Relaxed structures: P-3m1 Mg3Sb2(01-11) on I-42m Cu2CdGeTe4(001)

3 cells of Mg3Sb2(01-11) on 3 of Cu2CdGeTe4(001), with [11-2-3] along [110]; the film is strained by +3.4% and −2.2% in the plane and −0.3% along its normal. The learned potential PET-MAD placed the film on the substrate, for up to three pairs of terminations. DFT then relaxed up to 6 Å on each side of the interface, with the rest of the substrate held and the rest of the film rigid, and the same atoms of each slab alone.

The interface (12 Cd, 24 Cu, 12 Ge, 63 Mg, 42 Sb and 48 Te atoms), relaxed in r2SCAN+rVV10:
201
Lattice="6.1527 6.1527 0 -12.3054 6.1527 0 0 0 60.48" pbc="T T F"
Te -1.225 1.585 6.805
Te -4.889 4.595 6.806
Te 1.264 4.595 6.806
Cu -9.226 6.184 6.764
Cu -3.073 6.184 6.764
Cu 3.08 6.184 6.764
Te -7.378 7.737 6.805
Te -1.225 7.737 6.805
Te -4.889 10.747 6.806
Cd -3.078 3.067 8.379
Cd -9.231 9.22 8.379
Cd -3.078 9.22 8.379
Ge -6.156 6.15 8.495
Ge -0.003 6.15 8.495
Ge 6.15 6.15 8.495
Te -7.631 4.692 10.103
Te -1.478 4.692 10.103
Te 4.674 4.692 10.103
Te -10.835 7.609 10.105
Te -4.682 7.609 10.105
Te 1.471 7.609 10.105
Cu -6.153 3.076 11.437
Cu 0 3.076 11.437
Cu -9.229 6.153 11.437
Cu -3.076 6.153 11.437
Cu 3.076 6.153 11.437
Cu -6.153 9.229 11.437
Te -1.626 1.626 12.778
Te -4.527 4.527 12.778
Te 1.626 4.527 12.778
Te -7.779 7.779 12.778
Te -1.626 7.779 12.778
Te -4.527 10.679 12.778
Cd 0 0 14.422
Ge -3.076 3.076 14.422
Ge 3.076 3.076 14.422
Cd -6.153 6.153 14.422
Cd 0 6.153 14.422
Ge -3.076 9.229 14.422
Te 1.626 1.626 16.066
Te -7.779 4.527 16.066
Te -1.626 4.527 16.066
Te 4.527 4.527 16.066
Te -4.527 7.779 16.066
Te 1.626 7.779 16.066
Cu -6.153 3.076 17.406
Cu 0 3.076 17.406
Cu -9.229 6.153 17.406
Cu -3.076 6.153 17.406
Cu 3.076 6.153 17.406
Cu -6.153 9.229 17.406
Te -1.45 1.45 18.747
Te -4.702 4.702 18.747
Te 1.45 4.702 18.747
Te -7.603 7.603 18.747
Te -1.45 7.603 18.747
Te -4.702 10.855 18.747
Ge 0 0 20.391
Cd -3.076 3.076 20.391
Cd 3.076 3.076 20.391
Ge -6.153 6.153 20.391
Ge 0 6.153 20.391
Cd -3.076 9.229 20.391
Te 1.45 1.45 22.035
Te -7.603 4.702 22.035
Te -1.45 4.702 22.035
Te 4.702 4.702 22.035
Te -4.702 7.603 22.035
Te 1.45 7.603 22.035
Cu -6.153 3.076 23.375
Cu 0 3.076 23.375
Cu -9.229 6.153 23.375
Cu -3.076 6.153 23.375
Cu 3.076 6.153 23.375
Cu -6.153 9.229 23.375
Te 1.712 4.452 24.716
Te -4.602 4.617 24.668
Te -1.631 7.788 24.683
Te -1.557 1.579 24.784
Te -7.72 7.713 24.758
Te -4.573 10.689 24.787
Ge -3.141 3.119 26.208
Cd 0.058 6.148 26.23
Ge -3.632 8.618 26.281
Ge -8.687 9.604 26.387
Cd -6.281 6.011 26.494
Cd -6.331 12.043 26.567
Te 1.667 1.984 27.681
Te -8.533 4.47 27.75
Te -2.034 4.808 27.902
Te 1.689 7.832 27.884
Cu -0.262 9.347 27.896
Cu 0.251 3.911 28.298
Cu -6.71 9.268 28.978
Te -5.386 7.198 29.109
Te 4.838 5.446 29.248
Sb 0.852 5.563 30.123
Sb -9.477 7.627 30.208
Sb -1.206 9.586 30.287
Mg -1.661 4.297 30.781
Mg -3.788 8.374 31.075
Mg -11.967 6.423 31.222
Mg -5.719 5.52 31.392
Mg -9.051 5.23 31.515
Mg -0.807 7.137 31.542
Mg -7.651 9.467 31.516
Mg 1.246 3.315 31.599
Mg 2.621 6.827 31.864
Sb -1.202 2.165 32.74
Sb -3.189 6.052 32.718
Sb -5.189 10.233 32.831
Sb -7.432 6.646 33.389
Sb 0.767 8.627 33.353
Sb 2.929 4.518 33.567
Mg 0.545 3.218 34.749
Mg -9.65 5.28 34.744
Mg -1.504 7.311 34.697
Mg -2.977 3.77 34.751
Mg -5.022 7.873 34.829
Mg 5.257 5.783 34.919
Mg -6.579 4.416 34.969
Mg 1.571 6.498 35.036
Mg -8.628 8.475 35.061
Sb -0.612 5.174 36.373
Sb -10.866 7.225 36.373
Sb -2.663 9.276 36.373
Sb -4.663 5.394 36.799
Sb 3.54 7.445 36.799
Sb -6.714 9.496 36.799
Mg -6.931 4.178 38.199
Mg 1.272 6.229 38.199
Mg -8.982 8.28 38.199
Mg -0.268 2.679 38.314
Mg -2.319 6.781 38.314
Mg -4.37 10.883 38.314
Mg -3.865 3.236 38.428
Mg 4.339 5.287 38.428
Mg -5.916 7.338 38.428
Sb 2.072 4.071 39.826
Sb -8.182 6.122 39.826
Sb 0.021 8.173 39.826
Sb 0.071 0.189 40.251
Sb -1.98 4.291 40.251
Sb -4.03 8.393 40.251
Mg -4.248 3.075 41.652
Mg 3.956 5.126 41.652
Mg -6.298 7.177 41.652
Mg 0.365 5.678 41.766
Mg -9.89 7.729 41.766
Mg -1.686 9.78 41.766
Mg -1.181 2.133 41.881
Mg -3.232 6.235 41.881
Mg -5.283 10.336 41.881
Sb -5.499 5.019 43.279
Sb 2.705 7.069 43.279
Sb -7.55 9.12 43.279
Sb 0.704 3.188 43.704
Sb -9.55 5.239 43.704
Sb -1.347 7.29 43.704
Mg -1.564 1.972 45.104
Mg -3.615 6.074 45.104
Mg -5.666 10.175 45.104
Mg 3.048 4.575 45.219
Mg -7.206 6.626 45.219
Mg 0.998 8.676 45.219
Mg -0.548 5.131 45.333
Mg -10.803 7.182 45.333
Mg -2.599 9.233 45.333
Sb -2.815 3.915 46.731
Sb 5.389 5.966 46.731
Sb -4.866 8.017 46.731
Sb -6.866 4.136 47.157
Sb 1.337 6.186 47.157
Sb -8.917 8.237 47.157
Mg -0.874 4.933 48.439
Mg -11.129 6.984 48.439
Mg -2.925 9.035 48.439
Mg -2.525 1.554 48.615
Mg -4.576 5.655 48.615
Mg -6.627 9.757 48.615
Mg 2.219 4.055 48.897
Mg -8.035 6.106 48.897
Mg 0.168 8.157 48.897
Sb -0.172 2.696 49.982
Sb -2.223 6.798 49.982
Sb -4.274 10.9 49.982
Sb -4.15 2.77 50.956
Sb 4.054 4.821 50.956
Sb -6.201 6.872 50.956
Mg 0.297 0.33 51.715
Mg -1.754 4.432 51.715
Mg -3.805 8.534 51.715
Mg -6.107 4.363 52.203
Mg 2.097 6.414 52.203
Mg -8.158 8.465 52.203
Mg 1.307 3.436 52.324
Mg -8.947 5.487 52.324
Mg -0.744 7.538 52.324
Sb -0.015 5.336 53.774
Sb -10.27 7.386 53.774
Sb -2.066 9.437 53.774

The strained slab of P-3m1 Mg3Sb2(01-11) alone (63 Mg and 42 Sb atoms), relaxed in r2SCAN+rVV10:
105
Lattice="6.1527 6.1527 0 -12.3054 6.1527 0 0 0 38.4" pbc="T T F"
Sb -7.493 4.007 7.173
Sb 0.711 6.058 7.173
Sb -9.544 8.108 7.173
Mg 1.459 3.868 8.589
Mg -8.796 5.919 8.589
Mg -0.592 7.97 8.589
Mg 0.673 0.892 8.772
Mg -1.378 4.994 8.772
Mg -3.429 9.095 8.772
Mg -5.761 4.909 9.248
Mg 2.443 6.96 9.248
Mg -7.812 9.011 9.248
Sb -1.318 2.462 10.003
Sb -3.369 6.563 10.003
Sb -5.42 10.665 10.003
Sb 2.887 4.59 10.976
Sb -7.367 6.641 10.976
Sb 0.836 8.692 10.976
Mg 0.506 3.23 12.059
Mg -9.749 5.281 12.059
Mg -1.545 7.332 12.059
Mg -2.948 3.677 12.326
Mg 5.255 5.728 12.326
Mg -4.999 7.779 12.326
Mg -6.644 4.415 12.518
Mg 1.56 6.466 12.518
Mg -8.694 8.517 12.518
Sb -0.648 5.205 13.807
Sb -10.903 7.256 13.807
Sb -2.699 9.307 13.807
Sb -2.649 1.324 14.232
Sb -4.7 5.426 14.232
Sb -6.751 9.527 14.232
Mg -6.968 4.21 15.632
Mg 1.235 6.26 15.632
Mg -9.019 8.311 15.632
Mg -0.305 2.711 15.747
Mg -2.356 6.812 15.747
Mg -4.407 10.914 15.747
Mg -3.902 3.267 15.861
Mg 4.302 5.318 15.861
Mg -5.953 7.369 15.861
Sb 2.035 4.102 17.259
Sb -8.219 6.153 17.259
Sb -0.016 8.204 17.259
Sb 0.035 0.22 17.685
Sb -2.016 4.322 17.685
Sb -4.067 8.424 17.685
Mg -4.284 3.106 19.085
Mg 3.919 5.157 19.085
Mg -6.335 7.208 19.085
Mg 0.328 5.709 19.2
Mg -9.927 7.76 19.2
Mg -1.723 9.811 19.2
Mg -1.218 2.164 19.314
Mg -3.269 6.266 19.314
Mg -5.32 10.368 19.314
Sb -5.535 5.05 20.712
Sb 2.668 7.101 20.712
Sb -7.586 9.151 20.712
Sb 0.667 3.219 21.137
Sb -9.587 5.27 21.137
Sb -1.383 7.321 21.137
Mg -1.6 2.003 22.538
Mg -3.651 6.105 22.538
Mg -5.702 10.207 22.538
Mg 3.012 4.606 22.652
Mg -7.243 6.657 22.652
Mg 0.961 8.707 22.652
Mg -0.585 5.163 22.767
Mg -10.839 7.213 22.767
Mg -2.636 9.264 22.767
Sb -2.852 3.946 24.165
Sb 5.352 5.997 24.165
Sb -4.902 8.048 24.165
Sb -6.903 4.167 24.59
Sb 1.3 6.218 24.59
Sb -8.954 8.268 24.59
Mg -0.911 4.964 25.873
Mg -11.166 7.015 25.873
Mg -2.962 9.066 25.873
Mg -2.562 1.585 26.049
Mg -4.612 5.687 26.049
Mg -6.663 9.788 26.049
Mg 2.183 4.086 26.33
Mg -8.072 6.137 26.33
Mg 0.132 8.188 26.33
Sb -0.209 2.727 27.415
Sb -2.26 6.829 27.415
Sb -4.311 10.931 27.415
Sb -4.187 2.801 28.389
Sb 4.017 4.852 28.389
Sb -6.238 6.903 28.389
Mg 0.26 0.361 29.148
Mg -1.791 4.463 29.148
Mg -3.841 8.565 29.148
Mg -6.143 4.394 29.637
Mg 2.06 6.445 29.637
Mg -8.194 8.496 29.637
Mg 1.27 3.467 29.757
Mg -8.984 5.518 29.757
Mg -0.78 7.569 29.757
Sb -0.052 5.367 31.207
Sb -10.306 7.418 31.207
Sb -2.103 9.469 31.207
